Relaxed surfaces of NaCdInBi2 (P2/m)

Miller indices refer to the conventional cell with roughly a = 8.3 Å, b = 4.8 Å, c = 7.7 Å, beta = 90.3°. A slab's termination, or an adsorbate's site, needn't be the most stable one. Unless it was free, the lattice is the bulk crystal's, which may come from another functional.

A (001) slab (16 Bi, 8 Cd, 8 In and 8 Na atoms), relaxed in r2SCAN+rVV10:
40
Lattice="8.2106 0 0 0 9.5181 0 0 0 30.62" pbc="T T F"
Na 3.975 7.159 7.927
Na 0.028 0 8.084
Bi 5.505 4.736 9.117
Bi 5.322 0.155 9.2
Bi 1.469 2.469 9.297
Bi 1.253 6.963 9.375
In 6.92 2.444 10.312
In 6.657 7.195 10.312
Cd 2.582 9.454 10.381
Cd 2.927 4.745 10.46
Cd 5.507 0.025 12.294
Cd 5.542 4.783 12.285
In 1.485 2.331 12.352
In 1.446 7.107 12.405
Bi 6.913 2.388 13.355
Bi 6.888 7.164 13.383
Bi 2.84 4.721 13.521
Bi 2.843 9.476 13.522
Na 0.093 0.011 15.322
Na 4.189 2.337 15.298
Na 0.055 4.77 15.298
Na 4.169 7.096 15.322
Bi 5.516 4.717 17.098
Bi 5.518 9.48 17.099
Bi 1.47 2.405 17.237
Bi 1.445 7.147 17.265
In 6.913 2.348 18.215
Cd 2.816 0.024 18.335
Cd 2.851 4.784 18.326
In 6.874 7.09 18.268
Cd 5.776 4.695 20.239
Cd 5.432 9.504 20.16
In 1.701 2.436 20.308
In 1.438 7.203 20.308
Bi 7.105 2.204 21.245
Bi 6.889 7.228 21.323
Bi 3.037 4.914 21.42
Bi 2.853 9.495 21.503
Na 0.12 4.759 22.535
Na 4.384 2.4 22.693

A (001) slab (8 Bi, 4 Cd, 4 In and 4 Na atoms), relaxed in r2SCAN+rVV10 with the first 8 atoms held:
20
Lattice="4.7591 0 0 0 8.2106 0 0 0 28.6928" pbc="T T F"
Bi 0 5.521 12.194
Bi 2.38 1.444 12.303
In 2.38 6.892 13.337
Cd 0 2.829 13.383
Cd 0 5.603 15.31
In 2.38 1.541 15.356
Bi 2.38 6.988 16.39
Bi 0 2.911 16.499
Bi 0 2.839 7.392
In 2.38 1.301 7.805
Cd 0 5.64 8.029
Bi 2.38 6.897 8.89
Na 2.38 3.91 10.173
Na 0 0.274 10.454
Na 0 8.158 18.239
Na 2.38 4.522 18.519
Bi 2.38 1.535 19.803
Cd 0 2.793 20.664
In 2.38 7.131 20.888
Bi 0 5.593 21.301

A (11-1) slab (12 Bi, 6 Cd, 6 In and 6 Na atoms), relaxed in r2SCAN+rVV10 with the first 10 atoms held:
30
Lattice="9.223 0 0 -2.5214 9.1491 0 0 0 24.337" pbc="T T F"
Cd 0.124 0.037 11.108
In -1.176 4.639 11.068
Bi 7.184 1.922 11.825
Bi 5.829 6.496 11.762
Na 4.312 3.598 12.169
Na 3.051 8.172 12.169
Bi 1.44 5.273 12.512
Bi 2.794 0.699 12.575
Cd -0.724 7.158 13.229
In 0.576 2.556 13.269
In 1.271 3.025 8.07
Bi -1.144 4.589 8.104
Cd 0.126 7.133 8.055
Bi 0.645 0.182 8.189
Na 5.591 6.633 8.438
Bi 4.052 3.469 8.491
Bi 2.73 8.093 8.526
Na 6.943 1.603 8.595
In 3.298 0.824 9.694
Cd 2.843 5.631 10.017
Cd 5.78 1.564 14.32
In 5.325 6.371 14.643
Na 1.681 5.592 15.742
Bi 4.571 3.726 15.846
Bi 3.372 8.251 15.811
Na 3.032 0.562 15.899
Bi -1.244 7.013 16.148
Bi 0.545 2.606 16.233
Cd 8.497 0.062 16.282
In 7.352 4.17 16.267

A (201) slab (12 Bi, 6 Cd, 6 In and 6 Na atoms), relaxed in r2SCAN+rVV10 with the first 10 atoms held:
30
Lattice="4.7591 0 0 0 17.8745 0 0 0 24.1559" pbc="T T F"
Cd 0 0.089 11.039
In 2.38 8.966 11.055
Bi 0 7.314 11.733
Bi 2.38 16.361 11.759
Na 2.38 5.098 12.078
Na 0 14.035 12.078
Bi 0 2.882 12.423
Bi 2.38 11.709 12.397
In 2.38 1.23 13.101
Cd 0 10.107 13.117
Cd 0 10.85 8.046
Bi 0 0.277 8.096
Bi 2.38 9.259 8.137
In 2.38 1.955 8.156
Bi 2.38 4.785 8.306
Na 0 7.086 8.39
Bi 0 13.7 8.35
Na 2.38 15.956 8.539
In 2.38 12.435 9.587
Cd 0 4.114 9.819
Cd 0 6.081 14.337
In 2.38 15.635 14.569
Na 2.38 12.115 15.617
Na 0 3.109 15.766
Bi 2.38 5.411 15.849
Bi 0 14.37 15.806
Bi 2.38 0.937 16.019
In 2.38 8.241 16
Bi 0 9.919 16.06
Cd 0 17.22 16.11

A (101) slab (24 Bi, 12 Cd, 12 In and 12 Na atoms), relaxed in r2SCAN+rVV10:
60
Lattice="9.5181 0 0 0 11.4473 0 0 0 31.8188" pbc="T T F"
Na 0 0.268 7.663
Bi 2.39 2.287 7.771
Bi 7.129 2.287 7.771
Cd 4.759 3.81 8.138
Cd 0 3.832 8.236
Bi 4.759 6.32 9.501
Bi 0 6.405 9.58
In 2.357 4.673 10.168
In 7.161 4.673 10.168
In 2.386 1.075 10.444
In 7.132 1.075 10.444
Na 2.415 8.454 10.407
Na 7.103 8.454 10.407
Bi 4.759 10.728 10.535
Bi 0 10.693 10.652
Bi 2.394 3.153 12.685
Bi 7.124 3.153 12.685
Cd 4.759 1.363 12.823
Cd 0 1.438 12.851
Na 4.759 5.54 12.855
Na 0 5.591 12.874
Cd 4.759 9.65 13.269
Cd 0 9.515 13.366
Bi 2.417 7.827 13.542
Bi 7.101 7.827 13.542
Bi 0 0.298 15.566
Bi 4.759 0.341 15.601
In 2.4 10 15.651
In 7.118 10 15.651
Na 2.38 2.534 15.909
Na 7.139 2.534 15.909
Bi 0 4.727 16.218
In 2.359 6.516 16.168
In 7.159 6.516 16.168
Bi 4.759 4.771 16.253
Bi 2.342 8.689 18.277
Bi 7.176 8.689 18.277
Cd 4.759 7.001 18.453
Cd 0 6.866 18.55
Na 4.759 10.925 18.945
Cd 4.759 3.631 18.967
Cd 0 3.706 18.995
Na 0 10.976 18.964
Bi 2.365 1.916 19.134
Bi 7.153 1.916 19.134
Bi 4.759 5.823 21.167
Bi 0 5.788 21.283
In 2.373 3.994 21.375
In 7.145 3.994 21.375
Na 2.344 8.062 21.412
Na 7.174 8.062 21.412
In 2.402 0.396 21.65
In 7.116 0.396 21.65
Bi 4.759 10.111 22.239
Bi 0 10.196 22.318
Cd 4.759 1.237 23.583
Cd 0 1.259 23.68
Bi 2.37 2.782 24.048
Bi 7.149 2.782 24.048
Na 4.759 4.801 24.155
